Relaxed point defects in K2SnSe2 (P21/c)

Each is one defect in a periodic cell, named by the atoms that it adds and removes. Nearby atoms may have rearranged, and its site needn't be the most stable one. Unless it was free, the lattice is the bulk crystal's, which may come from another functional.

Ag in place of one Sn atom (AgK24Se24Sn11, atomic moments summing to 0.6 μB), loosely relaxed in r2SCAN+rVV10:
60
Lattice="2.1859 8.212 -7.8397 10.5392 -8.212 -0.1267 -8.3533 -8.212 -7.7131" pbc="T T T"
Se 2.314 -7.9 -14.005
Se -1.122 -4.577 -13.381
Sn 7.157 -5.34 -12.495
Sn -3.404 -5.402 -12.311
K 2.741 -10.509 -12.083
K 2.854 -2.187 -11.945
K 3.713 -6.043 -11.66
K -3.906 -1.209 -11.723
K -0.016 1.178 -11.708
K 0.032 -7.104 -11.636
Sn -0.579 -2.99 -11.26
Se 7.563 -3.913 -10.251
Se -2.841 -3.905 -10.148
Se 1.329 -4.459 -9.987
Se 1.218 3.737 -10.026
Se 1.336 -12.65 -9.861
Se 4.065 -8.644 -9.852
Se 4.076 -0.311 -9.583
Se -2.252 -7.851 -9.384
Se -1.74 -0.192 -9.238
Ag 6.27 -7.965 -8.822
Sn 5.912 1.286 -8.378
Sn -4.495 -7.044 -8.187
K 1.39 -1.72 -8.154
K 1.847 -10.057 -8.011
K 5.449 -2.822 -7.983
K 1.724 6.258 -8.005
K 9.112 -5.457 -7.899
K -5.065 -2.995 -7.936
K 5.474 5.233 -7.875
K -1.038 -5.3 -7.792
K -1.08 -13.47 -7.715
K 2.994 -6.431 -7.693
K 2.622 -14.566 -7.602
Sn 8.788 -1.135 -7.558
K 2.451 1.922 -7.641
Sn -1.583 -9.401 -7.304
Sn -2.094 -0.848 -6.708
Se 6.567 -0.285 -6.316
Se 6.172 -7.411 -6.201
Se -3.855 -8.625 -6.128
Se 0.265 -7.825 -6.121
Se 0.1 0.433 -5.839
Se 3.116 -11.944 -5.718
Se 3.184 -3.764 -5.73
Se 3.096 4.442 -5.686
Se -3.3 -4.306 -5.515
Se 7.506 -3.917 -5.467
Sn 5.265 -5.05 -4.659
K 4.437 -9.375 -4.06
K 0.677 -2.193 -4.029
K 4.403 -1.104 -4.002
K 8.326 -6.859 -3.781
K 1.584 -5.988 -3.758
K 1.592 2.25 -3.608
Sn -2.854 -2.904 -3.243
Sn 7.834 -2.725 -3.062
Se 5.506 -3.748 -2.296
Se 5.962 -7.705 -1.758
Se 2.015 -0.381 -1.689

Bi in place of one Se atom (BiK24Se23Sn12, charge +1), loosely relaxed in r2SCAN+rVV10:
60
Lattice="2.1859 8.212 -7.8397 10.5392 -8.212 -0.1267 -8.3533 -8.212 -7.7131" pbc="T T T"
Se 2.362 -7.774 -13.857
Se -1.136 -4.446 -13.326
Sn -3.416 -5.248 -12.191
K 2.969 -2.204 -11.858
K 2.866 -10.312 -11.837
K -0.036 -7.034 -11.642
K -3.921 -1.073 -11.598
K 0.04 1.106 -11.621
K 3.776 -6.043 -11.526
Sn -0.515 -2.882 -11.24
Bi 7.038 -4.788 -10.735
Se 1.334 -4.433 -10.066
Se -2.766 -3.724 -10.073
Se 1.245 -12.596 -10.012
Se 1.129 3.794 -9.972
Se 4.199 -0.274 -9.559
Se 4.196 -8.555 -9.444
Se -2.091 -8.238 -9.371
Se 8.346 0.13 -9.403
Se -2.404 0.91 -9.357
Sn -4.384 -7.113 -8.399
Sn 6.108 1.189 -8.351
Sn 5.865 -6.991 -8.033
K -1.012 -5.478 -7.975
K 1.748 -1.869 -8.04
K 1.724 6.365 -7.97
K 1.839 -10.164 -7.88
K 5.417 -2.881 -7.909
K 5.53 5.281 -7.939
K -1.183 -13.479 -7.808
K -4.917 -2.919 -7.819
K 2.503 -14.468 -7.72
K 2.507 -6.239 -7.66
K 9.593 -5.034 -7.649
K 2.659 1.99 -7.637
Sn -1.577 -0.914 -7.459
Sn -1.584 -9.527 -7.094
Sn 8.86 -1.223 -7.139
Se 6.762 -8.706 -6.179
Se 6.54 -0.338 -6.174
Se -3.905 -8.544 -6.123
Se 0.22 0.444 -6.052
Se 0.255 -7.902 -6.014
Se -2.948 -4.487 -5.685
Se 7.144 -4.502 -5.711
Se 2.985 -3.685 -5.676
Se 3.098 4.56 -5.635
Sn -5.254 -5.782 -5.534
Se 3.409 -11.881 -5.356
Sn 4.848 -5.315 -4.646
K 0.467 -2.173 -4.1
K 4.391 -9.065 -4.021
K 4.292 -1.166 -3.988
K 8.275 -6.988 -3.893
K 1.446 -5.933 -3.717
K 1.538 2.267 -3.703
Sn 7.705 -2.904 -3.579
Sn -3.079 -3.118 -3.352
Se 5.462 -3.871 -2.476
Se 1.962 -0.333 -1.729

Bi in place of one Se atom (BiK24Se23Sn12, charge +3), loosely relaxed in r2SCAN+rVV10:
60
Lattice="2.1859 8.212 -7.8397 10.5392 -8.212 -0.1267 -8.3533 -8.212 -7.7131" pbc="T T T"
Se 2.229 -7.807 -13.869
Se -1.249 -4.425 -13.318
Sn -3.071 2.841 -12.532
Sn -3.464 -5.181 -12.014
K 2.931 -2.274 -12.018
K 2.901 -10.348 -11.817
K -0.145 -6.995 -11.635
K 3.776 -6.051 -11.612
K -0.019 1.115 -11.62
K -3.953 -1.117 -11.548
Sn -0.511 -2.85 -11.291
Se 1.364 -4.425 -10.162
Bi 8.539 -3.663 -10.093
Se 1.168 -12.651 -10.025
Se -2.71 -3.615 -9.992
Se 0.676 4.025 -10.032
Se 4.266 -0.424 -9.675
Se 4.179 -8.5 -9.521
Se 8.597 -0.851 -9.468
Se -2.272 -8.011 -9.286
Se -2.243 0.843 -9.327
Sn 6.438 0.785 -8.783
Sn -4.583 -6.834 -8.637
Sn 5.951 -6.911 -8.3
K 5.457 -11.118 -8.082
K 1.637 -10.099 -8.079
K -0.878 -5.346 -8.007
K 1.787 -2.002 -8.031
K 1.623 6.407 -7.945
K -1.286 -13.537 -7.764
K 5.374 -3.014 -7.789
K 5.486 5.512 -7.798
K 2.521 -14.567 -7.718
K 2.553 -6.27 -7.695
Sn -1.553 -1.007 -7.477
K 3.142 1.59 -7.226
K -0.77 2.976 -7.137
Sn -2.035 -9.18 -6.901
Sn 8.758 -1.435 -6.674
Se 6.69 -8.585 -6.285
Se 6.396 -0.235 -6.297
Se -4.493 -7.926 -6.099
Se 0.124 -7.875 -6.052
Se 0.346 0.266 -6.071
Se -3.143 -4.595 -6.012
Se 3.288 -12.099 -5.737
Se 7.083 -4.639 -5.623
Se 3.014 -3.841 -5.595
Se 3.046 4.486 -5.649
Sn -2.635 -2.583 -4.474
Sn 4.839 -5.375 -4.38
K 4.271 -9.205 -4.314
K 0.751 -2.176 -4.032
K 4.316 -1.186 -3.951
K 8.328 -7.123 -3.865
K 1.36 -5.996 -3.684
K 1.45 2.241 -3.713
Sn 7.706 -2.972 -3.623
Se 5.465 -3.764 -2.358
Se 1.901 -0.336 -1.767

Bi in place of one Se atom (BiK24Se23Sn12, charge -1), relaxed in r2SCAN+rVV10:
60
Lattice="2.1859 8.212 -7.8397 10.5392 -8.212 -0.1267 -8.3533 -8.212 -7.7131" pbc="T T T"
Se 2.349 -7.783 -13.923
Se -1.685 -0.421 -13.929
Se -1.075 -4.494 -13.357
Sn 7.045 -5.499 -13.084
Sn -3.373 -5.301 -12.272
K 2.905 -2.153 -11.996
K 2.922 -10.307 -11.942
K 0.021 -7.053 -11.631
K 3.88 -5.855 -11.612
K -3.894 -1.049 -11.648
K -0.151 1.188 -11.578
Sn -0.546 -2.901 -11.247
Bi 7.203 -4.509 -10.295
Se 1.276 -12.582 -10.146
Se -2.815 -3.789 -10.137
Se 1.345 -4.415 -10.047
Se 1.276 3.684 -9.952
Se 4.262 -8.432 -9.637
Se 4.158 -0.325 -9.564
Se 8.297 0.274 -9.485
Se -2.212 -7.881 -9.342
Se -2.093 0.074 -9.119
Sn 6.04 1.216 -8.413
Sn 6.189 -7.007 -8.267
K 1.737 -9.969 -8.204
Sn -4.514 -6.992 -8.095
K 5.559 -11.031 -8.007
K 1.675 -1.849 -8.016
K 1.71 6.295 -8.008
K 5.53 5.269 -7.93
K 2.475 -14.455 -7.79
K -1.085 -13.396 -7.832
K -1.033 -5.236 -7.813
K 5.376 -2.864 -7.842
K 2.7 -6.243 -7.669
K -1.015 2.855 -7.654
K 2.646 1.923 -7.595
Sn -1.591 -9.397 -7.252
Sn 8.845 -1.181 -7.293
Sn -1.602 -1.341 -6.893
Se 6.551 -0.286 -6.232
Se 6.665 -8.689 -6.053
Se 0.227 -7.786 -6.096
Se 3.018 -11.838 -5.998
Se 0.291 0.382 -5.902
Se 7.166 -4.503 -5.685
Se 3.13 4.535 -5.669
Se -3.269 -4.486 -5.625
Se 3.026 -3.687 -5.634
Sn 4.892 -5.301 -4.535
K 4.362 -9.489 -3.964
K 0.563 -2.22 -3.981
K 8.334 -7.034 -3.907
K 4.305 -1.058 -3.948
K 1.486 -6.009 -3.737
K 1.611 2.253 -3.656
Sn 7.761 -2.867 -3.638
Sn -2.996 -3.14 -3.258
Se 5.52 -3.727 -2.445
Se 1.976 -0.318 -1.641

Bi in place of one Se atom (BiK24Se23Sn12, atomic moments summing to 0.6 μB), relaxed in r2SCAN+rVV10:
60
Lattice="2.1859 8.212 -7.8397 10.5392 -8.212 -0.1267 -8.3533 -8.212 -7.7131" pbc="T T T"
Se 2.346 -7.782 -13.885
Se -1.71 -0.401 -13.932
Se -1.123 -4.489 -13.337
Sn -3.386 2.666 -12.987
Sn -3.407 -5.265 -12.195
K 2.936 -2.186 -11.974
K 2.884 -10.313 -11.886
K -0.023 -7.055 -11.633
K 3.879 -5.924 -11.605
K -3.916 -1.042 -11.627
K -0.022 1.15 -11.633
Sn -0.517 -2.884 -11.276
Bi 7.284 -4.523 -10.315
Se 1.245 -12.621 -10.113
Se 1.346 -4.427 -10.091
Se -2.78 -3.707 -10.106
Se 1.285 3.725 -9.95
Se 4.207 -0.338 -9.593
Se 4.215 -8.486 -9.546
Se 8.331 0.165 -9.459
Se -2.193 -8.001 -9.331
Se -2.268 0.606 -9.249
Sn 6.088 1.182 -8.412
Sn -4.483 -7.029 -8.172
K 1.712 -10.048 -8.11
Sn 5.968 -6.998 -8.1
K 1.756 -1.878 -8.051
K 1.735 6.35 -7.978
K -1.042 -5.296 -7.876
K -4.996 -2.921 -7.878
K 5.523 5.264 -7.936
K 2.489 -14.451 -7.776
K -1.143 -13.454 -7.822
K 5.387 -2.876 -7.831
K 2.566 -6.235 -7.688
K 2.693 1.918 -7.609
K -0.897 3.063 -7.528
Sn -1.585 -1.141 -7.283
Sn -1.609 -9.458 -7.17
Sn 8.858 -1.222 -7.21
Se 6.703 -8.741 -6.169
Se 6.547 -0.316 -6.216
Se 0.211 -7.823 -6.056
Se 0.252 0.37 -6.009
Se 3.113 -11.87 -5.861
Se 7.169 -4.523 -5.694
Se 3.021 -3.701 -5.661
Se -3.173 -4.482 -5.607
Se 3.099 4.528 -5.646
Sn 4.88 -5.34 -4.615
K 4.392 -9.371 -4.023
K 0.558 -2.199 -4.042
K 8.298 -7.062 -3.93
K 4.322 -1.12 -3.939
K 1.515 -5.991 -3.726
K 1.561 2.235 -3.694
Sn 7.719 -2.912 -3.606
Sn -2.92 -3.109 -3.276
Se 5.476 -3.841 -2.462
Se 1.98 -0.316 -1.675

Bi in place of one Se atom (BiK24Se23Sn12, charge +2, atomic moments summing to 0.6 μB), loosely relaxed in r2SCAN+rVV10:
60
Lattice="2.1859 8.212 -7.8397 10.5392 -8.212 -0.1267 -8.3533 -8.212 -7.7131" pbc="T T T"
Se 2.344 -7.786 -13.857
Se -1.175 -4.481 -13.338
Sn -3.44 -5.257 -12.158
K 2.932 -2.197 -11.858
K 2.873 -10.314 -11.801
K -0.074 -7.046 -11.653
K -3.921 -1.089 -11.591
K 0.066 1.114 -11.581
K 3.68 -6.068 -11.526
Sn -0.526 -2.891 -11.286
Bi 6.973 -4.843 -10.769
Se 1.307 -4.431 -10.081
Se -2.759 -3.715 -10.067
Se 1.233 -12.585 -9.97
Se 1.069 3.941 -9.969
Se 4.184 -0.226 -9.585
Se 8.421 -0.139 -9.479
Se 4.211 -8.527 -9.401
Se -2.085 -8.279 -9.354
Se -2.42 0.902 -9.337
Sn -4.356 -7.116 -8.46
Sn 6.218 1.113 -8.459
K 1.744 -1.87 -8.067
K -1.007 -5.493 -7.997
K 1.827 -10.145 -7.867
Sn 5.878 -7.004 -7.949
K 5.402 -2.871 -7.939
K 5.569 5.328 -7.924
K 1.749 6.422 -7.914
K -1.22 -13.561 -7.829
K -4.92 -2.9 -7.836
K 2.523 -14.459 -7.688
K 2.508 -6.214 -7.667
K 9.605 -5.047 -7.601
K 2.711 1.992 -7.609
Sn -1.578 -0.944 -7.448
Sn 8.878 -1.302 -7.074
Sn -1.59 -9.508 -7.032
Se 6.544 -0.346 -6.229
Se 6.79 -8.735 -6.104
Se -3.905 -8.462 -6.093
Se 0.223 0.442 -6.084
Se 0.259 -7.875 -5.997
Se 7.141 -4.472 -5.728
Se -2.859 -4.376 -5.693
Se 2.995 -3.661 -5.701
Sn -5.129 -5.749 -5.598
Se 3.097 4.558 -5.627
Se 3.4 -11.924 -5.292
Sn 4.848 -5.303 -4.685
K 4.279 -8.992 -4.118
K 0.519 -2.13 -4.12
K 4.324 -1.179 -4.004
K 8.269 -6.921 -3.88
K 1.44 -5.86 -3.733
K 1.511 2.276 -3.699
Sn 7.701 -2.902 -3.563
Sn -3.205 -3.237 -3.328
Se 5.465 -3.91 -2.485
Se 1.981 -0.326 -1.73

Li in place of one Sn atom (K24LiSe24Sn11, charge -1), relaxed in r2SCAN+rVV10:
60
Lattice="2.1859 8.212 -7.8397 10.5392 -8.212 -0.1267 -8.3533 -8.212 -7.7131" pbc="T T T"
Se 2.336 -7.827 -13.991
Se -1.167 -4.598 -13.406
Sn 7.075 -5.346 -12.435
Sn -3.428 -5.358 -12.27
K 2.85 -10.364 -11.958
K 2.86 -2.164 -11.96
K -3.92 -1.138 -11.703
K -0.002 1.128 -11.665
K 0.012 -7.072 -11.647
K 3.689 -6.018 -11.638
Sn -0.581 -2.927 -11.312
Se 7.557 -3.907 -10.219
Se -2.834 -3.827 -10.159
Se 1.249 -12.619 -9.993
Se 1.312 -4.42 -10.015
Se 1.21 3.724 -10
Se 4.209 -8.515 -9.717
Se 4.125 -0.326 -9.601
Se 8.256 0.387 -9.534
Se -2.215 -7.85 -9.365
Se -1.666 -0.295 -9.297
Li 6.409 -7.977 -8.734
Sn 5.979 1.255 -8.432
Sn -4.493 -7.008 -8.243
K 1.824 -10.029 -8.094
K 1.518 -1.767 -8.088
K 1.695 6.263 -8.002
K 5.543 -11.076 -7.926
K 5.418 -2.843 -7.915
K 5.47 5.264 -7.876
K -1.12 -13.416 -7.792
K -1.052 -5.189 -7.768
K -1.382 2.61 -7.782
K 2.589 -14.486 -7.676
K 2.871 -6.341 -7.675
K 2.53 1.932 -7.632
Sn 8.814 -1.167 -7.415
Sn -1.615 -9.39 -7.242
Sn -1.695 -1.219 -6.806
Se 6.581 -8.259 -6.3
Se 6.548 -0.282 -6.293
Se -3.905 -8.562 -6.136
Se 0.247 -7.791 -6.127
Se 0.247 0.455 -5.858
Se 3.087 -11.916 -5.732
Se 3.059 -3.695 -5.7
Se 3.089 4.491 -5.678
Se 7.193 -4.334 -5.575
Se -3.354 -4.47 -5.486
Sn 4.93 -5.205 -4.45
K 4.444 -9.343 -4.05
K 0.656 -2.182 -4.044
K 4.324 -1.053 -4.016
K 8.303 -6.974 -3.918
K 1.507 -5.976 -3.757
K 1.565 2.286 -3.624
Sn 7.767 -2.811 -3.442
Sn -2.854 -2.959 -3.315
Se 5.478 -3.626 -2.338
Se 1.982 -0.354 -1.676

Li in place of one Sn atom (K24LiSe24Sn11, charge +1), loosely relaxed in r2SCAN+rVV10:
60
Lattice="2.1859 8.212 -7.8397 10.5392 -8.212 -0.1267 -8.3533 -8.212 -7.7131" pbc="T T T"
Se 2.308 -7.775 -13.945
Sn 7.029 -5.435 -12.982
Se -1.012 -4.049 -13.031
Sn -3.356 -5.3 -12.272
K 2.892 -10.334 -11.951
K 2.638 -2.132 -12.002
K -0.053 1.406 -11.882
K -3.839 -1.13 -11.673
K 0.037 -7.106 -11.618
K 3.776 -5.878 -11.589
Sn 9.301 -3.357 -10.642
Sn -0.83 -3.242 -10.612
Se 7.22 -5.209 -10.22
Se 1.239 -12.61 -10.064
Se -3.149 -3.933 -9.874
Se 1.213 -4.464 -9.781
Se -0.749 -0.852 -9.778
Se 4.3 -0.453 -9.782
Se 1.067 3.683 -9.846
Se 4.143 -8.408 -9.742
Se -2.32 -7.645 -9.43
Li 6.209 -7.35 -8.969
Sn 6.048 1.298 -8.813
K 1.754 -10.015 -8.16
Sn -4.615 -6.961 -8.184
K 5.663 -2.842 -7.989
K 5.393 -10.792 -7.872
K 1.94 -1.852 -7.95
K 5.472 5.342 -7.887
K 1.659 6.301 -7.933
K -1.19 -13.417 -7.752
K 2.469 -14.413 -7.729
K 2.67 1.83 -7.682
Sn -1.654 -9.303 -7.451
K 2.822 -6.374 -7.55
K -1.228 -5.247 -7.476
K -1.343 2.51 -7.535
Sn 8.741 -1.041 -7.33
Sn -1.454 -1.404 -7.019
Se 7.001 -8.146 -6.754
Se 6.484 0.116 -6.408
Se -3.872 -8.529 -6.163
Se 0.196 -7.811 -6.156
Se 0.382 0.249 -5.95
Se 3.002 -11.791 -5.71
Se 3.155 4.449 -5.678
Se 3.084 -3.748 -5.59
Se 7.141 -4.288 -5.533
Se -3.455 -4.032 -5.312
K 4.657 -9.292 -4.292
Sn 4.931 -5.195 -4.315
K 8.353 -6.944 -4.035
K 4.361 -1.056 -4.045
K 0.59 -2.302 -3.949
K 1.438 -6.049 -3.755
K 1.542 2.25 -3.677
Sn 7.784 -2.765 -3.437
Se 5.511 -3.565 -2.273
Se 6.205 -7.88 -1.797
Se 1.923 -0.32 -1.679

Li in place of one Sn atom (K24LiSe24Sn11, atomic moments summing to 0.6 μB), loosely relaxed in r2SCAN+rVV10:
60
Lattice="2.1859 8.212 -7.8397 10.5392 -8.212 -0.1267 -8.3533 -8.212 -7.7131" pbc="T T T"
Se 2.291 -7.775 -13.956
Se -1.645 -0.448 -13.909
Se -1.146 -4.452 -13.291
Sn 7.016 -5.515 -12.924
Sn -3.438 -5.342 -12.307
K 2.782 -2.117 -12.012
K 2.866 -10.305 -11.939
K -0.006 1.277 -11.774
K -3.923 -1.129 -11.693
K -0.022 -7.079 -11.629
K 3.735 -5.887 -11.606
Sn -0.741 -2.968 -11.001
Sn 9.342 -3.341 -10.766
Se 7.215 -5.091 -10.191
Se -3.013 -3.891 -10.067
Se 1.233 -12.567 -10.036
Se 1.234 -4.353 -9.951
Se 1.08 3.699 -9.877
Se 4.202 -8.404 -9.723
Se 4.257 -0.376 -9.719
Se -1.057 -0.64 -9.451
Se -2.319 -7.712 -9.35
Li 6.335 -7.426 -8.937
Sn 6.032 1.256 -8.574
K 1.823 -9.989 -8.138
Sn -4.576 -7.015 -8.045
K 5.569 -2.894 -8.011
K 1.803 -1.789 -8.002
K 5.533 -10.855 -7.915
K 5.47 5.275 -7.881
K 1.658 6.297 -7.939
K -1.178 -13.39 -7.81
K 2.461 -14.411 -7.712
K 2.789 -6.28 -7.675
K -1.147 -5.149 -7.65
K 2.606 1.872 -7.631
K -1.311 2.432 -7.587
Sn -1.594 -9.34 -7.374
Sn 8.789 -1.112 -7.379
Sn -1.485 -1.355 -6.854
Se 6.913 -8.134 -6.605
Se 6.501 -0.182 -6.347
Se 0.23 -7.757 -6.162
Se 0.39 0.315 -5.805
Se 3.077 -11.813 -5.739
Se 3.087 -3.704 -5.652
Se 3.085 4.494 -5.683
Se 7.209 -4.277 -5.578
Se -3.43 -4.251 -5.364
Sn 4.962 -5.178 -4.428
K 4.64 -9.249 -4.274
K 8.343 -6.911 -3.971
K 4.282 -0.996 -4.017
K 0.605 -2.287 -3.937
K 1.49 -6.002 -3.755
K 1.579 2.308 -3.589
Sn 7.766 -2.744 -3.455
Se 5.479 -3.564 -2.348
Se 6.14 -7.858 -1.755
Se 1.941 -0.306 -1.597
